Relaxed surfaces of ScTaBe7 (R-3m)

Miller indices refer to the conventional cell with roughly a = 4.5 Å, c = 31.9 Å. A slab's termination, or an adsorbate's site, needn't be the most stable one. Unless it was free, the lattice is the bulk crystal's, which may come from another functional.

A (0001) slab (14 Be, 2 Sc and 2 Ta atoms), relaxed in r2SCAN with the first 7 atoms held:
18
Lattice="4.5766 0 0 -2.2883 3.9634 0 0 0 23.8017" pbc="T T F"
Be 0 0 10.969
Sc 2.288 1.321 10.956
Be 0 2.642 11.021
Be 0 1.294 12.787
Be -1.168 3.317 12.787
Be 1.168 3.317 12.787
Ta 2.288 1.321 14.057
Be 0 0 7.505
Sc 2.288 1.321 7.546
Be 0 2.642 7.516
Be 0 1.33 9.241
Be -1.137 3.299 9.241
Be 1.137 3.299 9.241
Be 0 2.642 14.531
Ta 0 0 15.1
Be -1.129 1.991 16.24
Be 1.129 1.991 16.24
Be 0 3.946 16.24

A (10-11) slab (42 Be, 6 Sc and 6 Ta atoms), relaxed in r2SCAN with the first 18 atoms held:
54
Lattice="4.5766 0 0 -2.2883 10.7499 0 0 0 26.1947" pbc="T T F"
Ta 2.288 5.273 11.383
Be 0 4.016 11.567
Sc 2.288 2.195 11.765
Be 0 0.487 11.976
Sc 0 9.529 12.187
Be 2.288 7.709 12.385
Ta 0 6.452 12.569
Be 0 2.37 13.074
Be 1.12 4.254 13.493
Be 3.456 4.254 13.493
Be 2.288 9.628 13.507
Be 1.144 0.731 13.943
Be 3.432 0.731 13.943
Be 2.288 6.106 13.943
Be 2.288 2.584 14.379
Be -1.12 7.957 14.393
Be 1.12 7.957 14.393
Be 0 9.841 14.811
Ta 0 4.836 7.54
Be 2.288 3.569 7.725
Sc 0 1.754 7.885
Be 0 10.732 8.217
Sc 2.288 9.009 8.252
Be 0 7.205 8.483
Ta 2.288 5.924 8.644
Be 2.288 1.891 9.16
Be 1.133 3.754 9.559
Be 3.444 3.754 9.559
Be 0 9.121 9.599
Be 1.129 0.241 10.014
Be 3.448 0.241 10.014
Be 0 5.595 10.023
Be -1.17 7.468 10.441
Be 1.17 7.468 10.441
Be 0 2.089 10.508
Be 2.288 9.338 10.897
Ta 0 5.763 15.322
Be 2.288 4.472 15.502
Sc 0 2.677 15.679
Be 2.288 0.993 15.953
Sc 2.288 9.978 16.111
Be 0 8.229 16.319
Ta 2.288 6.864 16.546
Be 2.288 2.885 17.244
Be 1.142 4.736 17.353
Be 3.434 4.736 17.353
Be 0 6.635 17.694
Be 0 10.187 17.708
Be 1.085 1.194 17.795
Be 3.491 1.194 17.795
Be 0 3.018 18.138
Be -1.167 8.425 18.154
Be 1.167 8.425 18.154
Be 2.288 10.271 18.591

A (10-14) slab (42 Be, 6 Sc and 6 Ta atoms), relaxed in r2SCAN with the first 18 atoms held:
54
Lattice="4.5766 0 0 0 11.9056 0 0 0 24.9073" pbc="T T F"
Ta 2.288 6.08 11.002
Be 2.288 8.71 11.142
Be 0 2.773 11.166
Be 1.144 0.88 11.366
Be 3.432 0.88 11.366
Be 0 4.954 11.59
Be 2.288 10.892 11.567
Ta 0 7.585 11.731
Sc 2.288 3.301 12.378
Be 0 11.525 12.728
Be 1.12 9.608 12.955
Be 3.456 9.608 12.955
Be 0 1.759 13.142
Be 2.288 7.712 13.142
Be 1.12 5.816 13.329
Be 3.456 5.816 13.329
Be 0 3.899 13.556
Sc 2.288 0.217 13.906
Ta 0 4.378 7.529
Be 2.288 1.077 7.76
Be 0 6.865 7.785
Be 1.105 11.148 7.965
Be 3.472 11.148 7.965
Be 2.288 3.261 8.065
Be 0 9.152 8.132
Ta 2.288 5.826 8.152
Sc 0 1.632 8.832
Be 2.288 9.644 9.01
Be 1.135 7.81 9.423
Be 3.442 7.81 9.423
Be 2.288 11.898 9.63
Be 0 5.922 9.656
Be 1.149 4.077 9.776
Be 3.427 4.077 9.776
Be 2.288 2.162 10.001
Sc 0 10.379 10.351
Ta 0 7.85 14.614
Be 2.288 4.523 14.69
Be 0 10.487 14.701
Be 1.142 2.632 14.912
Be 3.434 2.632 14.912
Be 0 0.773 15.093
Be 2.288 6.681 15.102
Ta 2.288 9.342 15.346
Sc 0 5.005 15.932
Be 2.288 1.351 16.244
Be 1.15 11.394 16.436
Be 3.427 11.394 16.436
Be 2.288 3.474 16.6
Be 0 9.465 16.554
Be 1.195 7.491 16.779
Be 3.381 7.491 16.779
Be 2.288 5.592 17.033
Sc 0 1.994 17.349

A (01-12) slab (42 Be, 6 Sc and 6 Ta atoms), relaxed in r2SCAN with the first 21 atoms held:
54
Lattice="4.5766 0 0 0 10.9908 0 0 0 26.002" pbc="T T F"
Be 0 4.691 10.83
Be 0 10.183 10.858
Sc 2.288 6.462 11.297
Be 0 2.637 11.711
Be 0 8.132 11.711
Sc 2.288 9.802 12.125
Be 0 0.583 12.592
Be 0 6.082 12.564
Be 1.168 4.205 12.794
Be 3.409 4.205 12.794
Ta 2.288 1.822 12.87
Be 0 9.497 13.41
Be 1.144 7.656 13.634
Be 3.432 7.656 13.634
Be 2.288 5.814 13.859
Ta 0 2.499 14.399
Be 1.12 0.116 14.475
Be 3.456 0.116 14.475
Be 2.288 3.738 14.677
Be 2.288 9.23 14.705
Sc 0 5.509 15.144
Sc 0 7.411 7.574
Be 2.288 8.995 8.016
Be 2.288 3.516 8.098
Sc 0 10.764 8.284
Be 2.288 1.511 8.76
Be 2.288 7.033 8.781
Ta 0 2.836 9.011
Be 1.117 5.171 8.959
Be 3.46 5.171 8.959
Be 2.288 10.463 9.581
Be 1.125 8.624 9.799
Be 3.451 8.624 9.799
Be 0 6.742 10.028
Ta 2.288 3.449 10.542
Be 1.145 1.072 10.594
Be 3.432 1.072 10.594
Be 2.288 1.671 15.54
Be 2.288 7.18 15.589
Sc 0 8.878 15.963
Be 2.288 10.62 16.428
Be 1.142 3.231 16.583
Be 3.435 3.231 16.583
Be 2.288 5.086 16.595
Ta 0 0.865 16.733
Be 1.073 6.716 17.366
Be 3.503 6.716 17.366
Be 2.288 8.51 17.472
Be 0 4.822 17.627
Ta 2.288 1.555 18.19
Be 0 2.728 18.252
Be 1.172 10.228 18.28
Be 3.405 10.228 18.28
Be 0 8.327 18.371
